Relaxed crystal structures

LuAlGeO5 (Pbam), relaxed in r2SCAN:
{"group": "Pbam", "cell": {"a": 7.169, "b": 8.26, "c": 5.581}, "sites": [["Lu", "4g", 0.1425, 0.327, 0], ["Al", "4e", 0, 0, 0.2483], ["Ge", "4h", 0.1197, 0.6452, 0.5], ["O", "4f", 0, 0.5, 0.2836], ["O", "4g", 0.1634, 0.0555, 0], ["O", "4h", 0.1524, 0.0709, 0.5], ["O", "8i", 0.109, 0.788, 0.2511]]}

YGaGeO5 (Pbam), relaxed in r2SCAN:
{"group": "Pbam", "cell": {"a": 7.299, "b": 8.459, "c": 5.711}, "sites": [["Y", "4g", 0.1414, 0.3258, 0], ["Ga", "4e", 0, 0, 0.25], ["Ge", "4h", 0.1162, 0.6432, 0.5], ["O", "4f", 0, 0.5, 0.2883], ["O", "4g", 0.1693, 0.0542, 0], ["O", "4h", 0.1578, 0.0732, 0.5], ["O", "8i", 0.1081, 0.7819, 0.2537]]}

LuGaSiO5 (Pbam), relaxed in r2SCAN:
{"group": "Pbam", "cell": {"a": 7.092, "b": 8.254, "c": 5.561}, "sites": [["Lu", "4g", 0.1405, 0.326, 0], ["Ga", "4e", 0, 0, 0.2536], ["Si", "4h", 0.1136, 0.6386, 0.5], ["O", "4f", 0, 0.5, 0.2966], ["O", "4g", 0.1738, 0.0532, 0], ["O", "4h", 0.1698, 0.0721, 0.5], ["O", "8i", 0.1062, 0.7752, 0.2643]]}

AcGaGeO5 (Pbam), relaxed in r2SCAN:
{"group": "Pbam", "cell": {"a": 7.754, "b": 8.782, "c": 5.897}, "sites": [["Ac", "4g", 0.1456, 0.3253, 0], ["Ga", "4e", 0, 0, 0.2578], ["Ge", "4h", 0.1157, 0.6391, 0.5], ["O", "4f", 0, 0.5, 0.3004], ["O", "4g", 0.1529, 0.0469, 0], ["O", "4h", 0.1647, 0.0679, 0.5], ["O", "8i", 0.0995, 0.7805, 0.2712]]}

AcAlGeO5 (Pbam), relaxed in r2SCAN:
{"group": "Pbam", "cell": {"a": 7.782, "b": 8.636, "c": 5.784}, "sites": [["Ac", "4g", 0.1431, 0.3308, 0], ["Ge", "4e", 0, 0, 0.2619], ["Al", "4h", 0.1067, 0.6393, 0.5], ["O", "4f", 0, 0.5, 0.2946], ["O", "4g", 0.1455, 0.0482, 0], ["O", "4h", 0.1618, 0.065, 0.5], ["O", "8i", 0.0905, 0.7946, 0.2688]]}

LuGaGeO5 (Pbam), relaxed in r2SCAN:
{"group": "Pbam", "cell": {"a": 7.195, "b": 8.379, "c": 5.667}, "sites": [["Lu", "4g", 0.1309, 0.3333, 0], ["Ge", "4e", 0, 0, 0.2508], ["Ga", "4h", 0.1083, 0.6478, 0.5], ["O", "4f", 0, 0.5, 0.2699], ["O", "4g", 0.1626, 0.0604, 0], ["O", "4h", 0.1495, 0.0722, 0.5], ["O", "8i", 0.1099, 0.797, 0.2413]]}

LuAlSnO5 (Pbam), relaxed in r2SCAN:
{"group": "Pbam", "cell": {"a": 7.204, "b": 8.576, "c": 5.888}, "sites": [["Lu", "4g", 0.1213, 0.3344, 0], ["Sn", "4e", 0, 0, 0.2526], ["Al", "4h", 0.1013, 0.6413, 0.5], ["O", "4f", 0, 0.5, 0.2838], ["O", "4g", 0.1802, 0.0616, 0], ["O", "4h", 0.1655, 0.0807, 0.5], ["O", "8i", 0.1111, 0.7816, 0.2477]]}

YGaGeO5 (P21), relaxed in r2SCAN:
{"group": "P2_1", "cell": {"a": 7.28, "b": 8.461, "c": 5.705, "beta": 89.96}, "sites": [["Y", "2a", 0.8827, 0.329, -0.0015], ["Y", "2a", 0.6094, 0.6713, -0.0027], ["Ga", "2a", 0.7507, 0.0007, 0.2472], ["Ge", "2a", 0.7501, 0.001, 0.745], ["Ge", "2a", 0.8612, 0.6438, 0.4938], ["Ga", "2a", 0.6352, 0.3532, 0.4935], ["O", "2a", 0.7499, 0.5065, 0.2793], ["O", "2a", 0.7512, 0.5063, 0.7165], ["O", "2a", 0.9155, 0.0525, 0.9847], ["O", "2a", 0.5872, 0.9409, 0.9859], ["O", "2a", 0.9095, 0.0729, 0.5033], ["O", "2a", 0.6018, 0.9306, 0.5043], ["O", "2a", 0.8622, 0.7866, 0.2508], ["O", "2a", 0.8615, 0.7899, 0.7414], ["O", "2a", 0.6468, 0.2121, 0.2374], ["O", "2a", 0.6471, 0.2077, 0.7519]]}
